Relaxed structures from a DFT study of these cases:
- a 2-atom Co cluster on bare θ-TaN(0001), ending in Ta
- a single Co adatom on bare θ-TaN(0001), ending in Ta
- a 3-atom Co cluster on bare θ-TaN(0001), ending in Ta
- a 4-atom Co cluster on bare θ-TaN(0001), ending in Ta
- a 5-atom Co cluster on bare θ-TaN(0001), ending in Ta
- a 6-atom Co cluster on bare θ-TaN(0001), ending in Ta

They can include metastable forms and reference structures, such as a clean host or a free molecule. Learned potentials proposed many of the starting structures, and made any amorphous part.

A slab (Co4N36Ta48, net moment 4 μB), relaxed in PBEsol with the first 36 atoms held:
88
Lattice="10.1499 0 0 -5.0749 8.79 0 0 0 27.1" pbc="T T F"
Ta 0 0 2
Ta 5.075 0 2
Ta 2.537 1.465 2
Ta 7.612 1.465 2
Ta 0 2.93 2
Ta 5.075 2.93 2
Ta -2.538 4.395 2
Ta 2.537 4.395 2
Ta 0 5.86 2
Ta 5.075 5.86 2
Ta -2.538 7.325 2
Ta 2.537 7.325 2
N 3.383 0 3.44
N 8.458 0 3.44
N 0.846 1.465 3.44
N 5.921 1.465 3.44
N -1.692 2.93 3.44
N 3.383 2.93 3.44
N 0.846 4.395 3.44
N 5.921 4.395 3.44
N -1.692 5.86 3.44
N 3.383 5.86 3.44
N -4.229 7.325 3.44
N 0.846 7.325 3.44
Ta 0 0 4.88
Ta 5.075 0 4.88
Ta 2.537 1.465 4.88
Ta 7.612 1.465 4.88
Ta 0 2.93 4.88
Ta 5.075 2.93 4.88
Ta -2.538 4.395 4.88
Ta 2.537 4.395 4.88
Ta 0 5.86 4.88
Ta 5.075 5.86 4.88
Ta -2.538 7.325 4.88
Ta 2.537 7.325 4.88
N 3.383 0 6.313
N 8.457 0.001 6.315
N 0.845 1.466 6.315
N 5.92 1.464 6.315
N -1.692 2.93 6.313
N 3.383 2.929 6.315
N 0.847 4.395 6.315
N 5.92 4.393 6.315
N -1.69 5.86 6.315
N 3.383 5.86 6.313
N -4.23 7.327 6.315
N 0.846 7.325 6.315
Ta -0.002 0.003 7.758
Ta 5.075 0.002 7.757
Ta 2.539 1.466 7.757
Ta 7.614 1.464 7.757
Ta 0 2.928 7.757
Ta 5.073 2.927 7.758
Ta -2.537 4.394 7.754
Ta 2.536 4.396 7.757
Ta 0.003 5.86 7.758
Ta 5.074 5.86 7.754
Ta -2.537 7.326 7.754
Ta 2.536 7.324 7.757
N 3.389 0.01 9.152
N 8.445 0.003 9.164
N 0.85 1.478 9.164
N 5.925 1.452 9.164
N -1.686 2.92 9.152
N 3.37 2.927 9.164
N 0.855 4.385 9.164
N 5.914 4.383 9.155
N -1.678 5.86 9.155
N 3.372 5.86 9.152
N -4.236 7.337 9.155
N 0.855 7.335 9.164
Ta -0.006 0.01 10.628
Ta 2.519 1.462 10.622
Ta 7.594 1.468 10.622
Ta 0.006 2.948 10.622
Ta 5.069 2.921 10.628
Ta -2.528 4.378 10.631
Ta 2.549 4.381 10.622
Ta 0.011 5.86 10.628
Ta 5.055 5.86 10.631
Ta -2.528 7.342 10.632
Ta 2.549 7.34 10.622
Ta 0.006 8.773 10.622
Co 6.013 4.555 12.45
Co -1.875 5.86 12.45
Co -4.138 7.166 12.45
Co -3.382 5.863 14.117

A slab (Co4N36Ta48, net moment 12.1 μB), relaxed in r2SCAN+rVV10 with the first 36 atoms held:
88
Lattice="10.1499 0 0 -5.0749 8.79 0 0 0 27.1" pbc="T T F"
Ta 0 0 2
Ta 5.075 0 2
Ta 2.537 1.465 2
Ta 7.612 1.465 2
Ta 0 2.93 2
Ta 5.075 2.93 2
Ta -2.538 4.395 2
Ta 2.537 4.395 2
Ta 0 5.86 2
Ta 5.075 5.86 2
Ta -2.538 7.325 2
Ta 2.537 7.325 2
N 3.383 0 3.44
N 8.458 0 3.44
N 0.846 1.465 3.44
N 5.921 1.465 3.44
N -1.692 2.93 3.44
N 3.383 2.93 3.44
N 0.846 4.395 3.44
N 5.921 4.395 3.44
N -1.692 5.86 3.44
N 3.383 5.86 3.44
N -4.229 7.325 3.44
N 0.846 7.325 3.44
Ta 0 0 4.88
Ta 5.075 0 4.88
Ta 2.537 1.465 4.88
Ta 7.612 1.465 4.88
Ta 0 2.93 4.88
Ta 5.075 2.93 4.88
Ta -2.538 4.395 4.88
Ta 2.537 4.395 4.88
Ta 0 5.86 4.88
Ta 5.075 5.86 4.88
Ta -2.538 7.325 4.88
Ta 2.537 7.325 4.88
N 3.384 0 6.318
N 8.458 0 6.321
N 0.844 1.467 6.321
N 5.923 1.466 6.321
N 3.383 2.932 6.32
N 8.457 2.93 6.322
N 0.845 4.396 6.323
N 5.92 4.394 6.322
N -1.691 5.859 6.32
N 3.382 5.86 6.323
N 0.848 7.324 6.324
N 5.92 7.323 6.32
Ta 0.001 0 7.764
Ta 5.079 -0.001 7.764
Ta 2.536 1.466 7.761
Ta 7.613 1.465 7.772
Ta -0.002 2.933 7.77
Ta 5.075 2.931 7.768
Ta 2.536 4.396 7.771
Ta 7.612 4.394 7.768
Ta 0 5.86 7.771
Ta 5.074 5.857 7.769
Ta -2.537 7.325 7.761
Ta 2.538 7.325 7.774
N 3.391 0.006 9.162
N 8.458 0.005 9.177
N 0.837 1.478 9.178
N 5.932 1.481 9.176
N 3.384 2.942 9.177
N 8.446 2.928 9.193
N 0.846 4.397 9.185
N 5.921 4.383 9.184
N 3.379 5.848 9.184
N -1.697 5.851 9.168
N 0.858 7.321 9.195
N 5.92 7.312 9.18
Ta 5.08 0.034 10.645
Ta 2.552 1.487 10.64
Ta -2.519 7.306 10.644
Ta 5.063 8.786 10.647
Ta 7.618 1.466 10.669
Ta -0.013 2.934 10.659
Ta 5.07 2.928 10.655
Ta 2.523 4.401 10.663
Ta 7.603 4.388 10.654
Ta -0.007 5.847 10.67
Ta 5.069 5.851 10.656
Ta 2.557 7.311 10.669
Co 0.723 7.425 12.531
Co 1.043 1.219 12.591
Co -4.082 7.515 12.574
Co -1.772 8.745 12.565

A slab (Co4N36Ta48, net moment 2.6 μB), relaxed in RPBE with the first 36 atoms held:
88
Lattice="10.1499 0 0 -5.0749 8.79 0 0 0 27.1" pbc="T T F"
Ta 0 0 2
Ta 5.075 0 2
Ta 2.537 1.465 2
Ta 7.612 1.465 2
Ta 0 2.93 2
Ta 5.075 2.93 2
Ta -2.538 4.395 2
Ta 2.537 4.395 2
Ta 0 5.86 2
Ta 5.075 5.86 2
Ta -2.538 7.325 2
Ta 2.537 7.325 2
N 3.383 0 3.44
N 8.458 0 3.44
N 0.846 1.465 3.44
N 5.921 1.465 3.44
N -1.692 2.93 3.44
N 3.383 2.93 3.44
N 0.846 4.395 3.44
N 5.921 4.395 3.44
N -1.692 5.86 3.44
N 3.383 5.86 3.44
N -4.229 7.325 3.44
N 0.846 7.325 3.44
Ta 0 0 4.88
Ta 5.075 0 4.88
Ta 2.537 1.465 4.88
Ta 7.612 1.465 4.88
Ta 0 2.93 4.88
Ta 5.075 2.93 4.88
Ta -2.538 4.395 4.88
Ta 2.537 4.395 4.88
Ta 0 5.86 4.88
Ta 5.075 5.86 4.88
Ta -2.538 7.325 4.88
Ta 2.537 7.325 4.88
N 3.384 0 6.342
N 8.458 -0.001 6.342
N 0.845 1.466 6.345
N 5.922 1.466 6.342
N -1.692 2.93 6.342
N 3.382 2.931 6.341
N 0.845 4.395 6.343
N 5.92 4.395 6.344
N -1.692 5.86 6.341
N 3.383 5.86 6.344
N 0.847 7.324 6.344
N 5.92 7.324 6.343
Ta 0 0 7.811
Ta 5.077 0 7.808
Ta 2.537 1.466 7.811
Ta 7.612 1.464 7.811
Ta -0.001 2.931 7.814
Ta 5.074 2.932 7.809
Ta -2.538 4.394 7.809
Ta 2.538 4.396 7.814
Ta 0 5.858 7.811
Ta 5.074 5.859 7.815
Ta -2.537 7.325 7.81
Ta 2.538 7.325 7.815
N 3.389 0.006 9.233
N 8.454 0.005 9.236
N 0.838 1.478 9.244
N 5.933 1.482 9.24
N 3.386 2.946 9.245
N 0.848 4.395 9.245
N 5.92 4.384 9.247
N -1.697 5.847 9.229
N 8.446 2.93 9.255
N 3.38 5.851 9.251
N 0.858 7.321 9.252
N 5.922 7.314 9.252
Ta 5.09 0.021 10.734
Ta 7.62 1.467 10.736
Ta -0.008 2.928 10.748
Ta 5.071 2.935 10.731
Ta 2.521 4.401 10.742
Ta 7.597 4.388 10.73
Ta -0.003 5.856 10.749
Ta 5.068 5.852 10.749
Ta -2.515 7.301 10.75
Ta 5.061 8.789 10.748
Ta 2.555 1.49 10.753
Ta 2.546 7.322 10.755
Co 0.97 1.275 12.631
Co 0.696 7.35 12.598
Co -4.098 7.523 12.638
Co -1.766 8.754 12.621

A slab (Co4N36Ta48, net moment 10.8 μB), relaxed in r2SCAN+rVV10 with the first 36 atoms held:
88
Lattice="10.1499 0 0 -5.0749 8.79 0 0 0 27.1" pbc="T T F"
Ta 0 0 2
Ta 5.075 0 2
Ta 2.537 1.465 2
Ta 7.612 1.465 2
Ta 0 2.93 2
Ta 5.075 2.93 2
Ta -2.538 4.395 2
Ta 2.537 4.395 2
Ta 0 5.86 2
Ta 5.075 5.86 2
Ta -2.538 7.325 2
Ta 2.537 7.325 2
N 3.383 0 3.44
N 8.458 0 3.44
N 0.846 1.465 3.44
N 5.921 1.465 3.44
N -1.692 2.93 3.44
N 3.383 2.93 3.44
N 0.846 4.395 3.44
N 5.921 4.395 3.44
N -1.692 5.86 3.44
N 3.383 5.86 3.44
N -4.229 7.325 3.44
N 0.846 7.325 3.44
Ta 0 0 4.88
Ta 5.075 0 4.88
Ta 2.537 1.465 4.88
Ta 7.612 1.465 4.88
Ta 0 2.93 4.88
Ta 5.075 2.93 4.88
Ta -2.538 4.395 4.88
Ta 2.537 4.395 4.88
Ta 0 5.86 4.88
Ta 5.075 5.86 4.88
Ta -2.538 7.325 4.88
Ta 2.537 7.325 4.88
N 3.384 0.001 6.321
N 8.457 0.001 6.323
N 0.846 1.466 6.323
N 5.92 1.464 6.323
N -1.691 2.929 6.32
N 3.382 2.929 6.323
N 0.847 4.394 6.323
N 5.919 4.393 6.32
N -1.689 5.86 6.32
N 3.381 5.86 6.32
N -4.23 7.327 6.32
N 0.847 7.326 6.323
Ta -0.003 0.004 7.769
Ta 5.075 0.001 7.772
Ta 2.538 1.465 7.772
Ta 7.612 1.464 7.771
Ta 0.001 2.929 7.771
Ta 5.072 2.926 7.77
Ta -2.537 4.395 7.76
Ta 2.537 4.395 7.771
Ta 0.005 5.86 7.77
Ta 5.074 5.86 7.76
Ta -2.538 7.325 7.762
Ta 2.536 7.325 7.771
N 3.385 0.004 9.177
N 8.445 0.003 9.184
N 0.849 1.478 9.185
N 5.923 1.455 9.187
N -1.689 2.924 9.172
N 3.374 2.927 9.188
N 0.855 4.386 9.185
N 5.913 4.382 9.174
N -1.676 5.859 9.175
N 3.377 5.86 9.174
N 0.855 7.334 9.186
N 5.912 7.338 9.176
Ta 10.142 0.012 10.65
Ta 7.62 4.378 10.624
Ta 5.057 5.858 10.628
Ta -2.53 7.336 10.635
Ta 2.52 1.46 10.662
Ta 7.598 1.472 10.661
Ta 0.004 2.946 10.661
Ta 5.07 2.922 10.655
Ta 2.551 4.386 10.661
Ta 0.013 5.859 10.652
Ta 2.55 7.337 10.661
Ta 0.003 8.773 10.661
Co 6.052 4.609 12.6
Co -1.866 5.856 12.595
Co -4.151 7.191 12.594
Co -3.355 5.944 14.362

A slab (Co4N36Ta48, net moment 5.4 μB), relaxed in RPBE with the first 36 atoms held:
88
Lattice="10.1499 0 0 -5.0749 8.79 0 0 0 27.1" pbc="T T F"
Ta 0 0 2
Ta 5.075 0 2
Ta 2.537 1.465 2
Ta 7.612 1.465 2
Ta 0 2.93 2
Ta 5.075 2.93 2
Ta -2.538 4.395 2
Ta 2.537 4.395 2
Ta 0 5.86 2
Ta 5.075 5.86 2
Ta -2.538 7.325 2
Ta 2.537 7.325 2
N 3.383 0 3.44
N 8.458 0 3.44
N 0.846 1.465 3.44
N 5.921 1.465 3.44
N -1.692 2.93 3.44
N 3.383 2.93 3.44
N 0.846 4.395 3.44
N 5.921 4.395 3.44
N -1.692 5.86 3.44
N 3.383 5.86 3.44
N -4.229 7.325 3.44
N 0.846 7.325 3.44
Ta 0 0 4.88
Ta 5.075 0 4.88
Ta 2.537 1.465 4.88
Ta 7.612 1.465 4.88
Ta 0 2.93 4.88
Ta 5.075 2.93 4.88
Ta -2.538 4.395 4.88
Ta 2.537 4.395 4.88
Ta 0 5.86 4.88
Ta 5.075 5.86 4.88
Ta -2.538 7.325 4.88
Ta 2.537 7.325 4.88
N 3.383 0 6.343
N 8.457 0.001 6.343
N 0.845 1.466 6.343
N 5.92 1.464 6.343
N -1.692 2.93 6.342
N 3.382 2.929 6.343
N 0.847 4.395 6.343
N 5.92 4.394 6.344
N -1.691 5.86 6.344
N 3.383 5.86 6.342
N -4.23 7.326 6.344
N 0.847 7.325 6.343
Ta -0.001 0.002 7.812
Ta 5.074 0.001 7.812
Ta 2.538 1.465 7.812
Ta 7.613 1.465 7.812
Ta 0 2.929 7.812
Ta 5.074 2.928 7.813
Ta -2.538 4.395 7.811
Ta 2.537 4.396 7.812
Ta 0.002 5.86 7.812
Ta 5.075 5.86 7.811
Ta -2.538 7.325 7.812
Ta 2.537 7.324 7.812
N 3.387 0.006 9.24
N 8.446 0.004 9.247
N 0.849 1.478 9.247
N 5.923 1.452 9.248
N -1.688 2.924 9.239
N 3.371 2.926 9.248
N 0.855 4.386 9.246
N 5.914 4.384 9.245
N -1.679 5.86 9.245
N 3.376 5.86 9.239
N -4.236 7.336 9.246
N 0.855 7.334 9.247
Ta -0.013 0.021 10.731
Ta 2.523 1.459 10.736
Ta 7.598 1.471 10.736
Ta 0.002 2.945 10.736
Ta 5.062 2.908 10.734
Ta -2.53 4.381 10.745
Ta 2.549 4.385 10.735
Ta 0.025 5.86 10.731
Ta 5.058 5.859 10.744
Ta -2.53 7.337 10.747
Ta 2.549 7.335 10.736
Ta 0.002 8.774 10.736
Co 5.992 4.519 12.668
Co -1.837 5.854 12.664
Co 5.989 7.197 12.664
Co -3.382 5.86 14.386

A slab (Co5N36Ta48, net moment 4.5 μB), relaxed in PBEsol with the first 36 atoms held:
89
Lattice="10.1499 0 0 -5.0749 8.79 0 0 0 27.1" pbc="T T F"
Ta 0 0 2
Ta 5.075 0 2
Ta 2.537 1.465 2
Ta 7.612 1.465 2
Ta 0 2.93 2
Ta 5.075 2.93 2
Ta -2.538 4.395 2
Ta 2.537 4.395 2
Ta 0 5.86 2
Ta 5.075 5.86 2
Ta -2.538 7.325 2
Ta 2.537 7.325 2
N 3.383 0 3.44
N 8.458 0 3.44
N 0.846 1.465 3.44
N 5.921 1.465 3.44
N -1.692 2.93 3.44
N 3.383 2.93 3.44
N 0.846 4.395 3.44
N 5.921 4.395 3.44
N -1.692 5.86 3.44
N 3.383 5.86 3.44
N -4.229 7.325 3.44
N 0.846 7.325 3.44
Ta 0 0 4.88
Ta 5.075 0 4.88
Ta 2.537 1.465 4.88
Ta 7.612 1.465 4.88
Ta 0 2.93 4.88
Ta 5.075 2.93 4.88
Ta -2.538 4.395 4.88
Ta 2.537 4.395 4.88
Ta 0 5.86 4.88
Ta 5.075 5.86 4.88
Ta -2.538 7.325 4.88
Ta 2.537 7.325 4.88
N 3.384 0 6.315
N 0.845 1.465 6.316
N 5.919 1.462 6.316
N -1.689 2.926 6.311
N 3.381 2.929 6.313
N 0.845 4.395 6.316
N 5.916 4.394 6.308
N -1.689 5.863 6.311
N 3.381 5.861 6.313
N -4.231 7.327 6.316
N 0.845 7.324 6.316
N 3.384 8.789 6.315
Ta -2.537 4.395 7.734
Ta 0 -0.001 7.765
Ta 5.075 0.001 7.765
Ta 2.536 1.465 7.759
Ta 7.615 1.461 7.755
Ta 0.003 2.928 7.761
Ta 5.071 2.928 7.751
Ta 2.533 4.395 7.756
Ta 0.003 5.862 7.761
Ta 5.071 5.862 7.751
Ta -2.536 7.329 7.754
Ta 2.536 7.325 7.759
N -1.678 2.922 9.143
N 5.903 4.394 9.125
N -1.678 5.867 9.142
N 3.387 0.012 9.158
N 0.853 1.463 9.176
N 5.914 1.452 9.167
N 3.362 2.926 9.157
N 0.854 4.394 9.167
N 3.362 5.862 9.156
N -4.236 7.336 9.167
N 0.853 7.324 9.176
N 3.387 8.776 9.158
Ta 2.538 1.458 10.625
Ta 7.627 1.451 10.637
Ta 5.044 2.932 10.633
Ta -2.538 4.395 10.561
Ta 2.53 4.395 10.618
Ta 5.044 5.855 10.633
Ta -2.522 7.338 10.635
Ta 2.538 7.331 10.625
Ta 5.091 0.004 10.658
Ta 0.001 2.927 10.652
Ta 0.001 5.862 10.651
Ta -5.058 8.785 10.658
Co 6.088 1.793 12.444
Co 6.107 4.391 12.446
Co 6.087 6.994 12.44
Co 8.234 3.077 12.454
Co -1.913 5.712 12.453

A slab (Co5N36Ta48, net moment 6.4 μB), relaxed in PBEsol with the first 36 atoms held:
89
Lattice="10.1499 0 0 -5.0749 8.79 0 0 0 27.1" pbc="T T F"
Ta 0 0 2
Ta 5.075 0 2
Ta 2.537 1.465 2
Ta 7.612 1.465 2
Ta 0 2.93 2
Ta 5.075 2.93 2
Ta -2.538 4.395 2
Ta 2.537 4.395 2
Ta 0 5.86 2
Ta 5.075 5.86 2
Ta -2.538 7.325 2
Ta 2.537 7.325 2
N 3.383 0 3.44
N 8.458 0 3.44
N 0.846 1.465 3.44
N 5.921 1.465 3.44
N -1.692 2.93 3.44
N 3.383 2.93 3.44
N 0.846 4.395 3.44
N 5.921 4.395 3.44
N -1.692 5.86 3.44
N 3.383 5.86 3.44
N -4.229 7.325 3.44
N 0.846 7.325 3.44
Ta 0 0 4.88
Ta 5.075 0 4.88
Ta 2.537 1.465 4.88
Ta 7.612 1.465 4.88
Ta 0 2.93 4.88
Ta 5.075 2.93 4.88
Ta -2.538 4.395 4.88
Ta 2.537 4.395 4.88
Ta 0 5.86 4.88
Ta 5.075 5.86 4.88
Ta -2.538 7.325 4.88
Ta 2.537 7.325 4.88
N 0.846 1.466 6.316
N 5.916 1.466 6.311
N -1.689 2.934 6.314
N 3.382 2.931 6.314
N 0.845 4.394 6.318
N 5.921 4.396 6.316
N -1.692 5.859 6.318
N 3.383 5.858 6.314
N -4.228 7.325 6.314
N 0.843 7.321 6.316
N -1.693 8.789 6.314
N 3.386 8.786 6.311
Ta 7.612 1.465 7.735
Ta 0.004 0 7.756
Ta 2.535 1.465 7.758
Ta 0.002 2.933 7.763
Ta 5.072 2.934 7.756
Ta -2.536 4.398 7.763
Ta 2.537 4.394 7.759
Ta -0.001 5.858 7.767
Ta 5.076 5.858 7.758
Ta -2.538 7.325 7.759
Ta 2.538 7.321 7.753
Ta -0.004 8.789 7.753
N 5.899 1.47 9.135
N 3.398 8.774 9.135
N 0.857 1.468 9.166
N -1.688 2.936 9.155
N 3.375 2.932 9.168
N 0.852 4.392 9.173
N 5.918 4.406 9.166
N 3.389 5.847 9.153
N -1.698 5.864 9.173
N -4.223 7.319 9.168
N 0.836 7.309 9.172
N -1.706 8.789 9.153
Ta 0.013 0.001 10.633
Ta 5.051 0.001 10.631
Ta 2.547 1.484 10.622
Ta 7.605 1.452 10.558
Ta 5.069 2.942 10.633
Ta 2.527 4.401 10.624
Ta 5.086 5.877 10.622
Ta -2.528 7.319 10.624
Ta 2.55 7.305 10.631
Ta -0.006 2.921 10.654
Ta 7.607 4.385 10.655
Ta -0.004 5.854 10.657
Co 8.303 0.108 12.483
Co 6.091 1.385 12.483
Co 8.308 2.669 12.467
Co 1.01 7.61 12.489
Co 6.876 0.191 14.186

A slab (Co5N36Ta48, net moment 5.2 μB), relaxed in PBEsol with the first 36 atoms held:
89
Lattice="10.1499 0 0 -5.0749 8.79 0 0 0 27.1" pbc="T T F"
Ta 0 0 2
Ta 5.075 0 2
Ta 2.537 1.465 2
Ta 7.612 1.465 2
Ta 0 2.93 2
Ta 5.075 2.93 2
Ta -2.538 4.395 2
Ta 2.537 4.395 2
Ta 0 5.86 2
Ta 5.075 5.86 2
Ta -2.538 7.325 2
Ta 2.537 7.325 2
N 3.383 0 3.44
N 8.458 0 3.44
N 0.846 1.465 3.44
N 5.921 1.465 3.44
N -1.692 2.93 3.44
N 3.383 2.93 3.44
N 0.846 4.395 3.44
N 5.921 4.395 3.44
N -1.692 5.86 3.44
N 3.383 5.86 3.44
N -4.229 7.325 3.44
N 0.846 7.325 3.44
Ta 0 0 4.88
Ta 5.075 0 4.88
Ta 2.537 1.465 4.88
Ta 7.612 1.465 4.88
Ta 0 2.93 4.88
Ta 5.075 2.93 4.88
Ta -2.538 4.395 4.88
Ta 2.537 4.395 4.88
Ta 0 5.86 4.88
Ta 5.075 5.86 4.88
Ta -2.538 7.325 4.88
Ta 2.537 7.325 4.88
N 8.455 0.003 6.315
N 0.846 1.466 6.313
N 5.92 1.465 6.316
N 3.383 2.929 6.315
N 8.457 2.93 6.316
N 0.846 4.394 6.314
N 5.922 4.391 6.314
N -1.691 5.859 6.315
N 3.38 5.858 6.312
N -4.227 7.326 6.311
N 0.844 7.325 6.313
N -1.691 8.789 6.314
Ta 5.075 5.859 7.742
Ta 0.001 0.003 7.75
Ta 5.073 0.001 7.757
Ta 2.538 1.467 7.756
Ta 7.611 1.467 7.766
Ta 0 2.931 7.757
Ta 5.076 2.927 7.762
Ta -2.535 4.392 7.762
Ta 2.536 4.393 7.758
Ta -0.002 5.86 7.757
Ta -2.535 7.325 7.758
Ta 2.533 7.326 7.751
N 0.854 1.48 9.147
N 3.364 5.852 9.141
N -4.216 7.337 9.141
N 0.827 7.326 9.148
N 3.386 0.002 9.166
N 8.448 0.016 9.167
N 5.917 1.459 9.17
N -1.686 2.929 9.17
N 3.378 2.919 9.164
N 0.841 4.393 9.168
N 5.925 4.385 9.156
N -1.68 5.858 9.163
Ta 0.006 0.026 10.616
Ta 2.541 1.446 10.62
Ta 0.002 2.926 10.62
Ta 2.54 4.391 10.641
Ta 0.013 5.847 10.622
Ta 5.075 5.86 10.591
Ta -2.537 7.321 10.641
Ta 2.51 7.336 10.617
Ta -0.002 8.785 10.619
Ta 7.606 1.477 10.657
Ta 5.069 2.932 10.654
Ta -2.533 4.401 10.652
Co 5.837 4.549 12.424
Co 3.54 5.952 12.481
Co 5.762 7.232 12.479
Co 3.6 8.413 12.486
Co 5.035 5.925 14.103

A slab (Co5N36Ta48, net moment 5.3 μB), relaxed in PBEsol with the first 36 atoms held:
89
Lattice="10.1499 0 0 -5.0749 8.79 0 0 0 27.1" pbc="T T F"
Ta 0 0 2
Ta 5.075 0 2
Ta 2.537 1.465 2
Ta 7.612 1.465 2
Ta 0 2.93 2
Ta 5.075 2.93 2
Ta -2.538 4.395 2
Ta 2.537 4.395 2
Ta 0 5.86 2
Ta 5.075 5.86 2
Ta -2.538 7.325 2
Ta 2.537 7.325 2
N 3.383 0 3.44
N 8.458 0 3.44
N 0.846 1.465 3.44
N 5.921 1.465 3.44
N -1.692 2.93 3.44
N 3.383 2.93 3.44
N 0.846 4.395 3.44
N 5.921 4.395 3.44
N -1.692 5.86 3.44
N 3.383 5.86 3.44
N -4.229 7.325 3.44
N 0.846 7.325 3.44
Ta 0 0 4.88
Ta 5.075 0 4.88
Ta 2.537 1.465 4.88
Ta 7.612 1.465 4.88
Ta 0 2.93 4.88
Ta 5.075 2.93 4.88
Ta -2.538 4.395 4.88
Ta 2.537 4.395 4.88
Ta 0 5.86 4.88
Ta 5.075 5.86 4.88
Ta -2.538 7.325 4.88
Ta 2.537 7.325 4.88
N 3.387 0.003 6.311
N 8.456 0.001 6.313
N 0.845 1.468 6.316
N 5.92 1.465 6.316
N -1.69 2.93 6.315
N 3.385 2.931 6.315
N 0.846 4.395 6.316
N 5.92 4.392 6.316
N -1.688 5.857 6.311
N 3.381 5.859 6.313
N 0.845 7.325 6.316
N 5.917 7.325 6.309
Ta -2.538 7.325 7.735
Ta 5.078 0.002 7.761
Ta 10.146 0.002 7.752
Ta 2.54 1.469 7.755
Ta 7.611 1.465 7.758
Ta 0 2.929 7.764
Ta 5.075 2.931 7.764
Ta -2.535 4.391 7.755
Ta 2.536 4.395 7.758
Ta 0.003 5.858 7.761
Ta 5.071 5.859 7.752
Ta 2.533 7.325 7.755
N 3.398 0.008 9.144
N -1.677 5.852 9.144
N 5.902 7.325 9.126
N 8.437 0.003 9.155
N 0.84 1.478 9.169
N 5.929 1.467 9.176
N 3.388 2.944 9.158
N 8.462 2.917 9.158
N 0.854 4.394 9.176
N 5.915 4.382 9.169
N 3.361 5.857 9.155
N 0.854 7.325 9.167
Ta 5.077 0.002 10.65
Ta 10.116 -0.001 10.634
Ta 2.555 1.481 10.638
Ta 7.615 1.474 10.625
Ta -2.519 4.379 10.638
Ta 2.539 4.386 10.625
Ta 0.002 5.858 10.649
Ta 5.041 5.861 10.634
Ta -2.537 7.325 10.562
Ta 2.529 7.325 10.618
Ta 0.018 2.927 10.654
Ta 5.093 2.933 10.653
Co 1.031 1.099 12.463
Co 6.108 4.765 12.465
Co -1.908 6.021 12.465
Co -4.037 7.325 12.453
Co -1.911 8.632 12.465

A slab (Co5N36Ta48, net moment 5.4 μB), relaxed in PBEsol with the first 36 atoms held:
89
Lattice="10.1499 0 0 -5.0749 8.79 0 0 0 27.1" pbc="T T F"
Ta 0 0 2
Ta 5.075 0 2
Ta 2.537 1.465 2
Ta 7.612 1.465 2
Ta 0 2.93 2
Ta 5.075 2.93 2
Ta -2.538 4.395 2
Ta 2.537 4.395 2
Ta 0 5.86 2
Ta 5.075 5.86 2
Ta -2.538 7.325 2
Ta 2.537 7.325 2
N 3.383 0 3.44
N 8.458 0 3.44
N 0.846 1.465 3.44
N 5.921 1.465 3.44
N -1.692 2.93 3.44
N 3.383 2.93 3.44
N 0.846 4.395 3.44
N 5.921 4.395 3.44
N -1.692 5.86 3.44
N 3.383 5.86 3.44
N -4.229 7.325 3.44
N 0.846 7.325 3.44
Ta 0 0 4.88
Ta 5.075 0 4.88
Ta 2.537 1.465 4.88
Ta 7.612 1.465 4.88
Ta 0 2.93 4.88
Ta 5.075 2.93 4.88
Ta -2.538 4.395 4.88
Ta 2.537 4.395 4.88
Ta 0 5.86 4.88
Ta 5.075 5.86 4.88
Ta -2.538 7.325 4.88
Ta 2.537 7.325 4.88
N 3.385 0.001 6.315
N 8.46 0 6.315
N 0.846 1.465 6.316
N 5.92 1.463 6.316
N -1.688 2.927 6.311
N 3.381 2.929 6.313
N 0.845 4.395 6.316
N 5.917 4.395 6.309
N -1.688 5.863 6.311
N 3.381 5.861 6.313
N -4.23 7.328 6.316
N 0.846 7.325 6.316
Ta -2.538 4.395 7.735
Ta 5.075 0.001 7.764
Ta 2.536 1.465 7.758
Ta 7.615 1.461 7.755
Ta 0.003 2.928 7.761
Ta 5.071 2.928 7.752
Ta 2.533 4.395 7.755
Ta 0.003 5.862 7.761
Ta 5.071 5.862 7.752
Ta -2.535 7.329 7.755
Ta 2.536 7.325 7.758
Ta -5.075 8.789 7.764
N -1.677 2.922 9.144
N 5.902 4.395 9.126
N -1.677 5.868 9.144
N 3.387 0.014 9.157
N 0.855 1.464 9.176
N 5.915 1.452 9.169
N 3.362 2.928 9.155
N 0.854 4.396 9.167
N 3.362 5.863 9.156
N -4.235 7.339 9.169
N 0.855 7.327 9.175
N 3.387 8.777 9.157
Ta 7.63 1.449 10.638
Ta 2.54 1.455 10.625
Ta 0.003 2.929 10.649
Ta 5.04 2.931 10.635
Ta -2.536 4.395 10.564
Ta 2.529 4.395 10.618
Ta 0.002 5.862 10.649
Ta 5.04 5.86 10.634
Ta -2.52 7.341 10.639
Ta 2.54 7.335 10.625
Ta 5.094 0.004 10.653
Ta -5.056 8.786 10.654
Co 6.104 1.826 12.464
Co 8.237 3.085 12.468
Co 6.109 4.396 12.454
Co -1.912 5.705 12.467
Co 6.103 6.966 12.465
